Relaxed structures from a DFT study of interstitial H near the interface of amorphous HfO2 on amorphous In3GaZn2O8

They can include metastable forms and reference structures, such as a clean host or a free molecule. Learned potentials proposed many of the starting structures, and made any amorphous part.

A periodic cell (Ga10HHf40In30O160Zn20, charge +1), relaxed in r2SCAN:
261
Lattice="11 0 0 0 11 0 0 0 26.6804" pbc="T T T"
O 4.346 5.732 0.32
In 1.729 9.245 0.282
O 5.089 10.987 0.507
Ga 0.845 4.074 0.744
O 3.484 8.251 0.712
O 10.51 5.381 0.9
In 9.647 1.817 0.97
Zn 5.088 1.855 1.092
O 0.402 7.777 1.13
O 7.017 5.266 1.411
Zn 6.9 7.348 1.42
O 7.426 9.662 1.48
O 8.848 7.327 1.558
In 9.614 9.372 1.803
O 0.59 2.601 1.906
O 0.7 10.209 1.902
In 1.884 0.947 2.007
O 1.945 5.042 1.98
In 4.87 9.491 1.964
In 3.662 6.489 2.108
In 8.89 5.253 2.341
Zn 7.233 0.393 2.35
O 3.582 2.146 2.417
Ga 0.739 6.447 2.411
O 9.242 0.392 2.483
O 6.445 2.255 2.509
Zn 5.939 4.1 2.467
O 5.392 7.59 2.749
O 9.154 3.187 2.76
O 3.131 10.394 2.926
Zn 3.039 3.782 3.303
O 2.124 7.336 3.284
O 4.607 5.008 3.461
O 5.778 10.684 3.554
O 10.506 5.917 3.662
In 1.537 9.24 3.713
Zn 4.244 0.842 3.836
O 10.263 9.073 3.888
Zn 7.764 2.443 3.979
In 10.996 3.378 3.99
O 7.884 5.611 4.231
O 0.694 1.266 4.25
In 9.947 0.114 4.523
In 5.766 6.574 4.664
In 9.238 7.363 4.685
O 1.858 3.938 4.787
O 8.002 0.682 4.937
O 7.281 8.089 4.865
In 6.637 9.931 5.342
O 3.492 1.345 5.479
O 9.78 3.647 5.636
O 7.04 3.095 5.677
O 3.835 6.911 5.67
O 1.847 9.289 5.763
Ga 8.075 4.651 5.859
In 1.535 1.175 6.228
In 2.603 5.266 6.218
O 4.74 9.709 6.339
O 6.311 5.51 6.366
O 10.663 0.044 6.516
Ga 3.355 8.463 6.532
O 9.891 7.948 6.559
Ga 4.248 0.415 6.898
Zn 5.486 3.591 6.875
In 7.619 1.431 6.96
Zn 0.319 9.173 6.982
O 7.465 10.357 7.212
O 5.557 1.573 7.412
O 8.818 5.324 7.439
O 3.811 4.236 7.503
O 1 5.542 7.458
In 10.567 3.985 7.665
O 2.72 0.31 7.891
O 0.845 2.268 7.917
Ga 9.136 7.062 7.944
O 9.068 2.331 8.083
Zn 6.352 6.07 8.174
O 2.842 8.094 8.271
In 10.305 0.582 8.559
O 6.324 4.088 8.799
O 7.526 7.563 8.751
O 0.489 9.766 8.859
Zn 1.457 6.727 8.963
In 7.019 9.685 9.102
Zn 2.124 1.95 9.349
O 10.409 7.029 9.287
Zn 5.404 1.315 9.421
In 2.627 9.81 9.511
In 4.302 4.468 9.557
O 4.957 10.38 9.596
O 7.273 1.197 9.703
O 9.047 10.033 9.733
In 8.004 3.36 9.75
O 10.033 4.25 9.794
O 5.261 6.439 9.819
O 3.977 2.449 9.885
O 2.636 5.654 10.23
Ga 10.505 8.803 10.255
O 10.425 1.209 10.512
O 2.306 0.464 10.733
O 1.344 8.027 10.706
Ga 9.79 5.914 10.778
In 6.996 7.071 11.001
In 3.74 7.222 11.071
In 8.525 0.568 11.249
O 1.645 2.971 11.192
O 7.992 5.265 11.163
O 6.639 9.103 11.179
O 9.156 7.666 11.332
In 10.596 3.042 11.578
O 3.535 9.169 11.624
Ga 5.14 10.138 11.564
Zn 0.755 0.39 11.836
O 8.485 2.697 11.765
In 3.549 1.929 11.928
O 4.046 4.084 12.086
In 2.021 4.805 12.105
O 10.799 9.698 12.073
O 5.425 0.898 12.234
O 10.86 5.251 12.179
O 5.367 6.783 12.533
In 1.341 8.363 12.786
Zn 8.042 4.221 12.894
O 10.806 1.514 13.145
In 9.119 8.803 13.098
O 8.071 10.714 13.05
Ga 4.977 5.118 13.248
O 2.553 6.601 13.217
O 2.596 0.999 13.566
O 5.205 9.869 13.697
O 6.391 4.117 13.798
O 10.704 7.525 13.881
O 1.22 3.943 13.96
Zn 5.854 8.054 13.984
O 7.708 7.71 14.071
Hf 6.352 0.439 14.209
Zn 3.373 10.377 14.328
O 9.188 4.614 14.406
Hf 10.969 5.61 14.373
Zn 9.759 0.726 14.659
Hf 1.167 2.047 14.668
O 2.221 8.786 14.697
O 4.302 5.306 14.99
O 5.184 1.946 15.089
Hf 3.128 6.99 15.34
O 8.064 0.462 15.398
O 0.458 10.948 15.382
Zn 8.271 6.727 15.568
O 10.418 2.437 15.655
O 4.88 7.992 15.679
Hf 5.796 3.917 15.761
O 1.48 5.92 15.848
O 2.451 2.38 16.212
O 5.855 10.797 16.203
O 9.987 5.976 16.255
O 3.106 10.733 16.291
O 7.459 2.826 16.377
Hf 9.238 3.874 16.407
O 6.915 5.479 16.386
Hf 1.358 9.741 16.634
Hf 4.326 1.227 16.838
O 7.624 7.968 17.053
Hf 5.794 8.957 17.202
Hf 7.758 0.935 17.313
O 4.628 3.428 17.343
O 2.497 7.831 17.306
O 10.789 8.311 17.38
O 0.121 4.131 17.576
Hf 0.629 6.438 17.652
O 9.457 10.703 17.658
Hf 1.999 3.334 17.88
O 9.225 2.099 18.226
O 8.609 4.667 18.2
O 5.919 1.307 18.337
Hf 7.059 6.035 18.349
Hf 9.025 8.827 18.333
O 5.291 7.41 18.434
O 4.461 9.927 18.538
O 7.205 10.048 18.543
O 1.292 10.68 18.475
O 3.328 1.903 18.675
O 2.169 5.181 18.731
O 0.862 2.154 19.099
Hf 10.458 0.586 19.21
Hf 3.573 8.152 19.34
Hf 5.194 3.029 19.433
Hf 10.037 3.691 19.4
O 5.944 4.841 19.359
O 10.669 5.864 19.506
O 8.346 7.203 19.489
O 1.453 7.724 19.744
Hf 2.461 0.631 20.021
O 10.007 9.529 19.999
Hf 5.881 10.723 20.047
O 6.747 2.469 20.555
Hf 1.508 5.792 20.636
O 4.451 1.039 20.741
O 9.728 1.936 20.675
O 8.692 4.508 20.697
O 3.599 6.598 20.655
O 2.692 9.708 20.725
O 5.075 9.056 20.914
O 0.645 0.245 21.025
O 4.159 3.678 21.119
O 0.449 3.961 21.058
Hf 9.291 6.345 21.13
Hf 0.683 9.081 21.196
H 2.404 2.973 21.342
O 7.3 10.672 21.42
O 2.233 2.08 21.701
O 0.093 6.985 21.884
Hf 7.534 3.492 21.993
Hf 0.092 2.125 22.146
O 8.029 7.599 22.093
Hf 4.389 5.505 22.203
O 6.401 5.169 22.375
O 2.251 5.611 22.529
Hf 3.908 9.124 22.584
Hf 4.275 2.123 22.695
Hf 8.197 9.514 22.665
O 1.963 8.562 22.817
O 10.224 9.402 22.79
O 4.189 0.037 23.11
O 8.856 5.328 23.058
O 9.018 2.568 23.223
O 6.235 2.342 23.261
O 4.795 7.348 23.254
O 4.078 4.04 23.613
O 0.589 0.686 23.705
O 0.465 3.272 23.827
Hf 7.267 6.566 23.802
Hf 1.366 6.862 23.824
O 8.636 10.899 24.24
O 7.269 8.633 24.267
O 3.243 1.831 24.543
Hf 9.759 4.225 24.553
Hf 7.58 1.66 24.683
Hf 10.523 10.229 24.699
O 3.777 9.19 24.841
O 6.149 0.192 24.918
O 10.95 5.912 24.905
O 5.772 5.786 25
O 2.821 6.29 25.035
O 0.601 8.497 25.244
Hf 4.135 0.104 25.277
Hf 1.189 1.896 25.261
O 8.039 3.51 25.4
O 8.432 6.242 25.468
Hf 3.873 4.302 25.591
Hf 4.499 7.37 25.595
Hf 7.281 9.88 26.094
O 10.864 0.558 26.187
O 10.597 3.11 26.196
O 9.293 9.145 26.21
O 2.176 3.503 26.274
Zn 6.766 4.644 26.295
O 5.296 3.134 26.359
Hf 10.036 7.11 26.36
O 2.401 0.304 26.501
O 7.963 0.965 26.618
O 6.055 8.274 26.566

A periodic cell (Ga10HHf40In30O160Zn20, charge +1), relaxed in r2SCAN:
261
Lattice="11 0 0 0 11 0 0 0 26.6804" pbc="T T T"
O 4.308 5.718 0.307
In 1.712 9.245 0.279
O 5.045 0.001 0.545
Ga 0.841 4.076 0.737
O 3.471 8.25 0.727
O 10.494 5.373 0.891
In 9.622 1.829 0.967
Zn 5.049 1.885 1.092
O 0.403 7.763 1.116
O 6.988 5.296 1.422
Zn 6.9 7.391 1.429
O 7.403 9.635 1.471
O 8.849 7.329 1.57
In 9.605 9.375 1.802
O 0.571 2.608 1.904
O 0.69 10.195 1.911
In 1.852 0.946 2.049
O 1.933 5.037 1.982
In 4.843 9.5 1.996
In 3.654 6.477 2.112
Zn 7.211 0.403 2.277
In 8.873 5.252 2.332
O 3.557 2.15 2.423
Ga 0.729 6.443 2.406
O 9.223 0.389 2.479
O 6.42 2.263 2.506
Zn 5.938 4.11 2.482
O 9.131 3.187 2.756
O 5.375 7.594 2.75
O 3.115 10.398 2.958
Zn 3.025 3.784 3.312
O 2.114 7.326 3.287
O 4.595 5.008 3.47
O 5.784 10.703 3.546
O 10.498 5.903 3.656
In 1.526 9.226 3.724
Zn 4.25 0.857 3.836
O 10.256 9.071 3.89
Zn 7.743 2.423 3.974
In 10.982 3.394 3.981
O 0.692 1.267 4.236
O 7.879 5.612 4.229
In 9.942 0.116 4.517
In 5.763 6.579 4.667
In 9.231 7.36 4.68
O 1.847 3.931 4.798
O 8.005 0.686 4.948
O 7.276 8.095 4.853
In 6.64 9.941 5.332
O 3.494 1.357 5.479
O 9.779 3.649 5.635
O 7.038 3.093 5.676
O 3.835 6.912 5.672
O 1.845 9.275 5.771
Ga 8.075 4.647 5.856
In 1.536 1.191 6.219
In 2.605 5.265 6.218
O 4.739 9.714 6.327
O 6.311 5.51 6.363
O 10.671 0.051 6.509
Ga 3.359 8.464 6.536
O 9.887 7.948 6.552
Ga 4.248 0.418 6.894
Zn 5.487 3.589 6.872
In 7.622 1.432 6.968
Zn 0.313 9.176 6.979
O 7.465 10.355 7.208
O 5.558 1.572 7.41
O 8.818 5.323 7.437
O 3.814 4.234 7.503
O 1.003 5.548 7.456
In 10.572 3.989 7.661
O 2.719 0.313 7.885
O 0.852 2.274 7.915
Ga 9.142 7.06 7.941
O 9.078 2.333 8.082
Zn 6.362 6.067 8.171
O 2.861 8.093 8.28
In 10.317 0.586 8.555
O 7.534 7.561 8.749
O 6.331 4.085 8.796
O 0.496 9.766 8.855
Zn 1.464 6.729 8.961
In 7.025 9.682 9.097
Zn 2.132 1.953 9.347
O 10.417 7.032 9.281
Zn 5.411 1.312 9.418
In 2.633 9.816 9.507
In 4.311 4.466 9.556
O 4.961 10.379 9.591
O 7.281 1.201 9.693
In 8.014 3.365 9.747
O 9.055 10.034 9.727
O 10.046 4.252 9.791
O 5.273 6.435 9.814
O 3.985 2.447 9.882
O 2.645 5.655 10.226
Ga 10.514 8.805 10.253
O 10.437 1.208 10.511
O 2.315 0.466 10.733
O 1.349 8.024 10.705
Ga 9.805 5.917 10.775
In 7.008 7.071 10.997
In 3.75 7.228 11.053
In 8.532 0.571 11.238
O 1.656 2.973 11.188
O 8.007 5.268 11.157
O 6.644 9.101 11.169
O 9.168 7.669 11.33
In 10.608 3.042 11.575
O 3.54 9.168 11.622
Ga 5.146 10.136 11.558
Zn 0.765 0.393 11.839
O 8.498 2.698 11.76
In 3.563 1.929 11.926
O 4.058 4.085 12.079
In 2.033 4.805 12.102
O 10.812 9.7 12.072
O 5.438 0.895 12.225
O 10.872 5.252 12.177
O 5.374 6.788 12.524
In 1.357 8.364 12.785
Zn 8.073 4.229 12.888
O 8.077 10.711 13.035
O 10.823 1.521 13.15
In 9.135 8.806 13.096
Ga 4.987 5.123 13.238
O 2.558 6.594 13.223
O 2.616 1.006 13.57
O 5.216 9.866 13.69
O 6.41 4.12 13.767
O 10.717 7.526 13.881
O 1.236 3.943 13.96
Zn 5.867 8.051 13.978
O 7.722 7.713 14.064
Hf 6.374 0.428 14.198
Zn 3.385 10.376 14.326
O 9.21 4.617 14.407
Hf 10.992 5.612 14.372
Zn 9.784 0.732 14.664
Hf 1.187 2.048 14.676
O 2.242 8.785 14.694
O 4.332 5.308 14.986
O 5.21 1.942 15.067
Hf 3.145 6.99 15.338
O 8.091 0.436 15.391
O 0.486 10.96 15.382
Zn 8.299 6.733 15.557
O 10.436 2.44 15.67
Hf 5.842 3.912 15.729
O 4.9 7.989 15.676
O 1.5 5.918 15.852
O 2.472 2.394 16.221
O 5.872 10.794 16.195
O 10.008 5.977 16.258
O 3.126 10.739 16.289
O 7.497 2.814 16.361
Hf 9.259 3.885 16.415
O 6.96 5.466 16.371
Hf 1.373 9.754 16.651
Hf 4.35 1.23 16.818
O 7.641 7.961 17.049
Hf 5.815 8.956 17.196
Hf 7.799 0.924 17.305
O 4.692 3.409 17.311
O 2.517 7.841 17.308
O 10.807 8.313 17.374
O 0.132 4.129 17.595
Hf 0.646 6.444 17.653
O 9.492 10.7 17.657
Hf 2.004 3.338 17.892
O 8.619 4.658 18.214
O 5.963 1.304 18.324
O 9.235 2.086 18.269
Hf 7.074 6.034 18.336
Hf 9.046 8.826 18.329
O 5.306 7.413 18.432
O 4.49 9.926 18.542
O 7.232 10.045 18.529
O 1.307 10.683 18.477
O 3.372 1.92 18.674
O 2.191 5.198 18.727
O 0.898 2.148 19.112
Hf 10.488 0.58 19.229
O 5.948 4.837 19.325
Hf 3.59 8.165 19.333
Hf 5.248 3.011 19.365
Hf 10.05 3.688 19.427
O 10.675 5.886 19.504
O 8.345 7.204 19.487
O 1.471 7.742 19.741
O 10.014 9.516 19.999
Hf 5.917 10.716 20.045
Hf 2.512 0.666 20.056
O 6.746 2.523 20.57
Hf 1.516 5.814 20.63
O 4.522 1.062 20.745
O 9.835 1.955 20.72
O 8.716 4.505 20.73
O 3.625 6.649 20.698
O 2.732 9.714 20.734
O 5.116 9.077 20.941
O 0.671 0.211 21.01
H 3.125 3.396 21.049
O 4.03 3.778 20.979
O 0.511 3.999 21.026
Hf 9.285 6.356 21.127
Hf 0.701 9.094 21.19
O 7.355 10.703 21.39
O 2.34 1.993 21.685
O 0.084 6.99 21.887
Hf 7.513 3.522 22.036
Hf 0.329 2.154 22.082
O 8.027 7.61 22.097
O 6.344 5.189 22.343
Hf 4.36 5.624 22.306
O 2.232 5.633 22.526
Hf 3.899 9.144 22.575
Hf 4.208 2.053 22.72
Hf 8.21 9.535 22.656
O 1.959 8.563 22.814
O 10.225 9.413 22.788
O 4.202 0.021 23.143
O 8.798 5.327 23.085
O 6.194 2.357 23.276
O 8.908 2.598 23.305
O 4.813 7.397 23.279
O 4.031 4.014 23.551
O 0.631 0.668 23.725
O 0.444 3.246 23.815
Hf 7.247 6.592 23.808
Hf 1.322 6.876 23.821
O 7.279 8.649 24.254
O 8.615 10.91 24.259
O 3.25 1.819 24.579
Hf 9.727 4.184 24.554
Hf 7.531 1.692 24.709
Hf 10.514 10.244 24.69
O 6.127 0.18 24.945
O 10.907 5.906 24.889
O 3.727 9.184 24.868
O 5.72 5.763 24.965
O 2.817 6.282 24.986
O 0.587 8.494 25.236
Hf 4.121 0.085 25.323
Hf 1.174 1.879 25.284
O 8.045 3.505 25.51
Hf 3.868 4.285 25.549
O 8.377 6.279 25.489
Hf 4.464 7.373 25.628
Hf 7.292 9.871 26.075
O 10.838 0.557 26.197
O 10.602 3.104 26.192
O 9.295 9.143 26.217
O 5.292 3.127 26.331
O 2.17 3.513 26.26
Zn 6.745 4.682 26.302
Hf 10.018 7.103 26.357
O 2.372 0.307 26.524
O 6.056 8.258 26.527
O 7.934 0.948 26.651

A periodic cell (Ga10HHf40In30O160Zn20, charge +1), relaxed in r2SCAN:
261
Lattice="11 0 0 0 11 0 0 0 26.6804" pbc="T T T"
O 4.332 5.738 0.336
In 1.714 9.259 0.281
O 5.062 10.995 0.526
Ga 0.83 4.079 0.749
O 3.462 8.258 0.736
O 10.502 5.39 0.911
In 9.621 1.83 0.964
Zn 5.062 1.869 1.083
O 0.398 7.781 1.132
O 6.985 5.297 1.443
Zn 6.9 7.394 1.445
O 7.421 9.645 1.494
O 8.85 7.337 1.597
In 9.622 9.382 1.812
O 0.569 2.612 1.916
O 0.707 10.198 1.934
In 1.861 0.949 2.037
O 1.932 5.035 2.002
In 4.847 9.499 1.979
In 3.655 6.492 2.122
Zn 7.222 0.402 2.296
In 8.874 5.256 2.334
O 3.56 2.156 2.413
Ga 0.729 6.451 2.41
O 9.238 0.398 2.49
O 6.403 2.254 2.529
Zn 5.926 4.104 2.485
O 9.126 3.19 2.76
O 5.375 7.601 2.776
O 3.128 10.404 2.972
Zn 3.017 3.785 3.312
O 2.116 7.32 3.308
O 4.588 5.008 3.484
O 5.792 10.691 3.555
O 10.511 5.89 3.67
Zn 4.276 0.875 3.813
In 1.561 9.227 3.761
O 10.283 9.074 3.91
Zn 7.753 2.406 3.969
In 10.979 3.406 3.972
O 0.7 1.282 4.244
O 7.892 5.612 4.233
In 9.966 0.119 4.527
In 5.769 6.567 4.67
In 9.244 7.359 4.677
O 1.855 3.874 4.833
O 7.284 8.076 4.891
O 8.024 0.669 4.952
In 6.648 9.929 5.334
O 3.521 1.366 5.462
O 9.791 3.646 5.645
O 7.057 3.067 5.673
O 3.862 6.878 5.742
Ga 8.082 4.63 5.842
O 1.878 9.177 5.825
In 1.557 1.307 6.207
In 2.619 5.232 6.228
O 6.309 5.461 6.345
O 4.752 9.696 6.36
O 10.722 0.07 6.521
O 9.897 7.958 6.551
Ga 3.401 8.425 6.61
Zn 5.489 3.556 6.848
Ga 4.254 0.414 6.87
In 7.64 1.419 6.969
Zn 0.317 9.19 6.974
O 7.487 10.342 7.207
O 5.574 1.548 7.408
O 8.803 5.331 7.431
O 1.003 5.55 7.446
O 3.812 4.171 7.504
In 10.555 3.999 7.672
O 2.716 0.357 7.852
O 0.859 2.311 7.934
Ga 9.137 7.074 7.929
O 9.091 2.314 8.095
Zn 6.447 6.013 8.144
O 2.974 8.078 8.421
In 10.35 0.583 8.564
O 7.539 7.56 8.743
O 6.361 4.029 8.783
O 0.535 9.742 8.873
Zn 1.403 6.678 8.979
In 7.043 9.675 9.09
O 10.396 7.014 9.275
Zn 5.423 1.299 9.414
Zn 2.111 2.034 9.39
In 4.354 4.426 9.546
In 2.645 9.934 9.462
O 4.934 10.374 9.578
O 7.293 1.157 9.697
O 5.333 6.374 9.747
O 9.087 10.018 9.722
In 8.03 3.331 9.768
O 10.043 4.241 9.805
O 3.998 2.426 9.896
O 2.677 5.62 10.185
Ga 10.527 8.775 10.262
O 10.456 1.211 10.526
In 3.744 7.352 10.639
O 1.306 7.893 10.734
O 2.304 0.504 10.757
Ga 9.797 5.902 10.788
In 6.992 7.048 11.024
O 6.605 9.072 11.121
In 8.56 0.547 11.234
O 1.658 2.995 11.191
O 7.997 5.249 11.169
O 9.159 7.652 11.327
Ga 5.119 10.113 11.546
In 10.619 3.04 11.627
O 3.495 9.145 11.572
O 8.505 2.671 11.785
Zn 0.758 0.373 11.862
In 3.577 1.936 11.945
O 4.058 4.072 12.086
In 2.054 4.835 12.081
O 10.83 9.672 12.063
O 5.451 0.878 12.189
O 10.877 5.231 12.182
O 5.246 6.81 12.448
In 1.366 8.316 12.785
Zn 8.098 4.227 12.908
O 8.059 10.647 12.998
In 9.139 8.773 13.1
O 10.845 1.502 13.192
Ga 4.98 5.154 13.207
O 2.246 6.463 13.453
O 2.667 1.006 13.6
O 5.209 9.844 13.634
O 6.417 4.178 13.759
O 10.686 7.537 13.917
Zn 5.803 8.009 13.935
O 1.273 3.889 13.965
O 7.667 7.666 13.993
Hf 6.412 0.395 14.119
Zn 3.396 10.331 14.316
O 9.28 4.593 14.392
Hf 0.077 5.622 14.382
Hf 1.229 2.027 14.697
O 2.244 8.768 14.689
Zn 9.833 0.756 14.759
O 5.251 1.951 14.958
O 4.322 5.314 14.972
O 8.102 0.495 15.354
Hf 3.087 6.952 15.385
O 0.522 10.964 15.402
Zn 8.316 6.773 15.515
O 4.857 7.981 15.645
O 10.505 2.474 15.744
Hf 5.846 3.961 15.714
O 1.514 5.784 15.985
O 5.901 10.789 16.117
O 10.002 6.019 16.235
O 2.492 2.291 16.335
O 7.481 2.837 16.346
O 6.967 5.496 16.33
O 3.184 10.716 16.275
Hf 9.243 3.917 16.399
Hf 4.429 1.259 16.647
Hf 1.417 9.757 16.67
O 7.617 7.984 17.018
Hf 5.763 8.954 17.16
Hf 7.755 0.936 17.287
O 4.707 3.303 17.27
O 2.464 7.85 17.291
O 10.784 8.367 17.376
O 0.008 4.209 17.646
O 9.457 10.738 17.631
Hf 0.591 6.494 17.701
Hf 1.84 3.442 17.826
O 8.568 4.687 18.198
O 5.845 1.278 18.282
O 9.14 2.1 18.291
Hf 7.081 6.096 18.299
Hf 9.014 8.866 18.318
O 5.28 7.407 18.392
O 4.458 9.887 18.519
O 7.193 10.069 18.491
O 1.348 10.725 18.469
O 2.11 5.251 18.723
O 0.798 2.145 18.989
Hf 10.438 0.612 19.216
O 3.184 2.615 19.224
O 5.948 4.901 19.289
Hf 5.329 3.078 19.398
Hf 9.959 3.704 19.449
Hf 3.592 8.143 19.38
O 10.623 5.927 19.534
O 8.318 7.251 19.479
O 1.456 7.753 19.75
O 10.007 9.537 19.973
Hf 5.852 10.683 20.015
Hf 2.443 0.651 20.083
H 3.04 3.01 20.122
O 6.85 2.468 20.505
O 4.456 1.005 20.661
O 9.809 1.958 20.72
O 8.659 4.546 20.742
Hf 1.478 5.814 20.657
O 3.594 6.564 20.66
O 2.687 9.727 20.753
O 5.04 9.015 20.897
O 0.635 0.222 20.995
O 0.476 3.992 21
Hf 9.252 6.391 21.148
O 4.376 3.693 21.18
Hf 0.669 9.091 21.207
O 7.27 10.655 21.387
O 2.284 1.959 21.706
O 0.066 7.01 21.898
Hf 7.465 3.507 22.033
Hf 0.295 2.17 22.102
O 7.996 7.646 22.106
Hf 4.373 5.511 22.247
O 6.392 5.229 22.405
O 2.225 5.641 22.543
Hf 3.884 9.142 22.601
Hf 4.151 2.144 22.665
Hf 8.167 9.56 22.685
O 1.941 8.575 22.83
O 10.19 9.433 22.787
O 4.2 0.04 23.111
O 8.84 5.382 23.093
O 6.175 2.363 23.266
O 8.884 2.63 23.291
O 4.778 7.379 23.281
O 4.002 4.052 23.632
O 0.587 0.686 23.727
O 0.426 3.269 23.821
Hf 7.246 6.604 23.822
Hf 1.338 6.877 23.847
O 7.248 8.666 24.285
O 8.601 10.94 24.268
O 3.201 1.83 24.556
Hf 9.712 4.218 24.56
Hf 7.51 1.714 24.709
Hf 10.492 10.254 24.699
O 6.121 0.199 24.939
O 10.917 5.918 24.915
O 3.731 9.206 24.864
O 5.74 5.798 25.006
O 2.793 6.308 25.059
O 0.572 8.511 25.248
Hf 4.115 0.122 25.277
Hf 1.167 1.891 25.282
O 8.034 3.522 25.51
O 8.39 6.272 25.509
Hf 3.855 4.311 25.607
Hf 4.473 7.388 25.61
Hf 7.266 9.896 26.103
O 10.838 0.559 26.21
O 10.591 3.117 26.201
O 9.276 9.154 26.225
O 5.291 3.132 26.342
O 2.162 3.51 26.285
Zn 6.745 4.697 26.318
Hf 10.019 7.12 26.365
O 2.378 0.318 26.523
O 6.031 8.287 26.578
O 7.918 0.967 26.662
